Relaxed surfaces of Th4Ru3 (I-43d)

Miller indices refer to the conventional cell with roughly a = 8.8 Å. A slab's termination, or an adsorbate's site, needn't be the most stable one. Unless it was free, the lattice is the bulk crystal's, which may come from another functional.

A (110) slab (12 Ru and 16 Th atoms), relaxed in r2SCAN with the first 11 atoms held:
28
Lattice="7.6355 0 0 -2.5452 7.1988 0 0 0 27.3094" pbc="T T F"
Ru 0.636 4.949 11.706
Th 6.096 3.222 11.832
Th 0.8 0 12.486
Th 4.618 0 12.486
Th 2.278 3.222 13.139
Ru 4.454 4.949 13.265
Ru -0.636 1.8 14.044
Ru 3.181 0.45 14.824
Th -0.267 5.022 14.95
Th 4.824 2.554 15.603
Th 3.551 6.154 15.603
Th 4.938 1.464 8.79
Th -0.906 6.673 8.773
Ru 5.977 3.989 9.238
Th 1.087 3.24 9.377
Ru 1.501 6.292 9.428
Ru -0.254 0.888 10.07
Th 3.805 5.214 10.08
Ru 2.813 1.519 10.694
Th 0.924 1.474 16.146
Ru 1.787 4.233 16.858
Ru -1.862 5.305 17.456
Th 1.008 6.98 17.929
Ru 5.752 1.414 17.973
Ru 1.694 1.838 18.738
Th 3.655 3.616 18.742
Th -0.311 3.642 18.824
Th 4.898 7.075 19.283

A (110) slab (24 Ru and 32 Th atoms), relaxed in r2SCAN with the first 22 atoms held:
56
Lattice="7.6355 0 0 -2.5452 14.3976 0 0 0 28.0887" pbc="T T F"
Th 3.551 0.377 11.832
Th 6.096 7.576 11.832
Th 1.006 2.845 12.486
Th 2.278 6.444 12.486
Th 3.551 10.044 12.486
Th 4.824 13.643 12.486
Th 4.824 3.977 13.139
Th -0.267 11.175 13.139
Ru 5.727 1.35 13.265
Ru 0.636 8.549 13.265
Ru 1.909 0 14.044
Ru 4.454 7.199 14.044
Ru 1.909 4.049 14.824
Ru 4.454 11.248 14.824
Th -0.267 5.776 14.95
Th 2.278 12.975 14.95
Th 3.345 1.8 15.603
Th 7.163 1.8 15.603
Th 2.073 8.998 15.603
Th 5.891 8.998 15.603
Th 3.551 5.776 16.256
Th -1.539 12.975 16.256
Th 5.053 9.058 8.685
Th 2.292 1.951 8.804
Th 1.659 5.808 8.85
Th -0.092 12.315 9.163
Ru 4.294 0.012 9.274
Ru -0.5 7.363 9.267
Th 3.772 12.442 9.29
Ru 0.369 3.551 9.404
Th 5.402 5.078 9.413
Th 6.275 1.664 9.841
Ru 3.597 7.253 10.082
Ru -1.67 14.255 10.116
Th 1.194 9.185 10.173
Ru -1.905 10.892 10.583
Ru 3.113 4.063 10.712
Ru 1.933 12.019 11.26
Ru -0.188 5.219 11.521
Ru 5.857 3.862 16.844
Ru 0.711 11.125 16.8
Ru 0.271 7.508 17.527
Ru 3.374 13.853 17.601
Ru 2.178 1.121 17.926
Th 1.123 3.88 17.953
Ru 4.596 8.411 18.002
Th 3.653 10.978 17.959
Th 1.069 13.219 18.699
Ru 3.467 5.076 18.813
Ru -1.604 12.423 18.839
Th 4.454 2.348 18.904
Th 6.044 6.034 18.902
Th -0.621 9.84 18.916
Th 2.336 7.445 19.28
Th -0.033 0.636 19.477
Ru 6.721 3.077 19.631

A (211) slab (18 Ru and 24 Th atoms), relaxed in r2SCAN with the first 14 atoms held:
42
Lattice="7.6355 0 0 0 12.4687 0 0 0 25.7502" pbc="T T F"
Th 4.824 8.698 11.409
Th 1.006 10.005 11.409
Th 2.073 3.117 11.787
Th 5.891 3.117 11.787
Ru 0.636 0.779 12.237
Ru 4.454 5.455 12.237
Ru 6.999 8.572 13.136
Ru 3.181 10.131 13.136
Th 2.278 6.888 13.209
Th 6.096 11.815 13.209
Ru 4.454 1.559 13.586
Ru 0.636 4.676 13.586
Th 2.278 0 14.341
Th 6.096 6.234 14.341
Th 2.673 1.95 7.891
Th 6.491 4.284 7.891
Th 0.299 8.807 8.082
Th 4.117 9.896 8.082
Ru 5.818 7.355 8.932
Ru 2 11.348 8.932
Ru 4.475 2.642 9.352
Ru 0.657 3.592 9.352
Th 7.26 0.639 9.523
Th 3.442 5.596 9.523
Ru 2.309 8.177 9.687
Ru 6.126 10.526 9.687
Th 7.451 6.359 10.732
Th 3.633 12.344 10.732
Th 7.505 2.391 14.872
Th 3.687 3.843 14.872
Th 1.014 9.314 15.851
Th 4.832 9.389 15.851
Ru 3.138 6.714 16.012
Ru 6.956 11.989 16.012
Ru 6.784 7.664 16.455
Ru 2.966 11.039 16.455
Th 4.771 0.912 16.76
Ru 2.358 2.33 16.806
Ru 6.176 3.904 16.806
Th 0.953 5.323 16.76
Th 1.014 0.441 17.755
Th 4.832 5.794 17.755

A (100) slab (18 Ru and 24 Th atoms), relaxed in r2SCAN with the first 16 atoms held:
42
Lattice="8.8167 0 0 0 8.8167 0 0 0 28.845" pbc="T T F"
Th 8.355 4.87 12.218
Th 0.462 8.355 12.218
Ru 2.204 5.51 12.68
Ru 6.613 7.715 12.68
Th 4.87 4.87 13.142
Th 3.946 8.355 13.142
Ru 4.408 2.204 13.782
Th 7.075 1.742 14.423
Th 1.742 2.666 14.423
Ru 1.102 0 14.885
Ru 7.715 4.408 14.885
Th 1.742 6.15 15.347
Th 7.075 7.075 15.347
Ru 4.408 6.613 15.987
Th 3.946 0.462 16.627
Th 4.87 3.946 16.627
Th 4.413 2.196 8.087
Ru 6.891 1.568 8.714
Ru 1.927 2.715 8.716
Th 0.812 0.295 8.769
Th 8.026 4.002 8.769
Ru 0.122 6.577 9.735
Th 2.73 5.886 9.882
Th 6.121 7.192 9.946
Ru 3.517 0.203 10.108
Ru 5.248 4.617 10.076
Ru 8.772 2.202 11.022
Th 6.086 1.78 11.173
Th 2.69 2.599 11.217
Ru 6.771 0.839 17.109
Ru 2.219 3.966 17.207
Th 8.291 3.589 17.427
Th 0.477 0.098 17.954
Ru 0.282 6.17 18.234
Th 6.182 6.946 18.643
Th 2.86 6.351 18.961
Ru 3.413 0.202 19.194
Ru 5.452 4.476 19.406
Th 2.549 2.724 19.543
Th 6.031 1.779 19.592
Ru 8.697 2.344 20.186
Th 8.048 4.681 20.659

A (321) slab (30 Ru and 40 Th atoms), relaxed in r2SCAN with the first 25 atoms held:
70
Lattice="7.6355 0 0 -2.5452 19.0462 0 0 0 27.259" pbc="T T F"
Ru 6.999 0.17 11.934
Th 2.278 17.543 12.38
Ru 3.181 3.231 12.523
Th 4.824 5.474 12.57
Ru 1.909 7.142 12.817
Ru 3.181 11.904 12.817
Th 0.8 14.285 12.817
Th 4.618 14.285 12.817
Ru 5.727 8.673 13.112
Th 2.278 0.79 13.502
Th 1.006 10.313 13.502
Th 1.006 4.619 13.558
Th 6.096 2.073 13.748
Ru -0.636 16.495 13.701
Ru -0.636 12.414 14.29
Th 4.824 10.741 14.736
Ru 3.181 15.475 14.879
Th 4.824 17.718 14.927
Ru 4.454 0.34 15.174
Ru 5.727 5.102 15.174
Th -0.472 7.482 15.174
Th 3.345 7.482 15.174
Ru 0.636 1.871 15.468
Th 3.551 3.511 15.858
Th 2.278 13.034 15.858
Th 2.286 0.646 7.741
Th 2.741 8.522 7.999
Th -1.058 9.442 8.114
Ru 1.811 2.906 8.407
Th 6.105 5.071 8.406
Ru -1.569 17.398 8.522
Ru 0.482 7.195 8.642
Ru 6.501 2.642 8.679
Th 4.948 14.517 8.915
Th 0.912 15.754 8.859
Th 3.672 18.343 9.018
Ru 4.483 10.474 9.173
Ru 4.734 7.398 9.362
Ru 1.045 18.401 9.834
Th 2.225 5.472 10.005
Ru 1.002 9.799 10.051
Th 2.193 12.22 10.146
Th 4.489 2.28 10.329
Ru -0.581 14.014 10.358
Ru 3.054 15.361 10.495
Th 0.748 2.079 10.651
Ru 7.028 4.53 11.05
Th -1.48 11.431 11.1
Th -0.392 7.628 11.224
Th -1.409 17.169 11.172
Th 3.533 8.877 11.477
Th 0.976 16.8 15.776
Th -1.507 14.387 16.054
Ru 1.702 9.817 16.44
Ru 1.947 5.839 16.928
Th -0.043 4.044 17.091
Th -0.457 11.237 17.433
Th 2.159 0.61 17.456
Th 5.976 0.736 17.487
Ru 5.898 8.559 17.469
Ru 4.768 12.466 17.553
Ru -2.102 17.249 17.637
Ru 1.004 14.323 17.914
Ru 5.174 3.669 17.979
Th 4.789 6.208 18.068
Th 3.373 15.701 18.12
Ru 1.589 18.047 18.11
Th 3.692 10.28 18.189
Th 0.901 7.774 18.261
Th -0.349 16.115 19.138
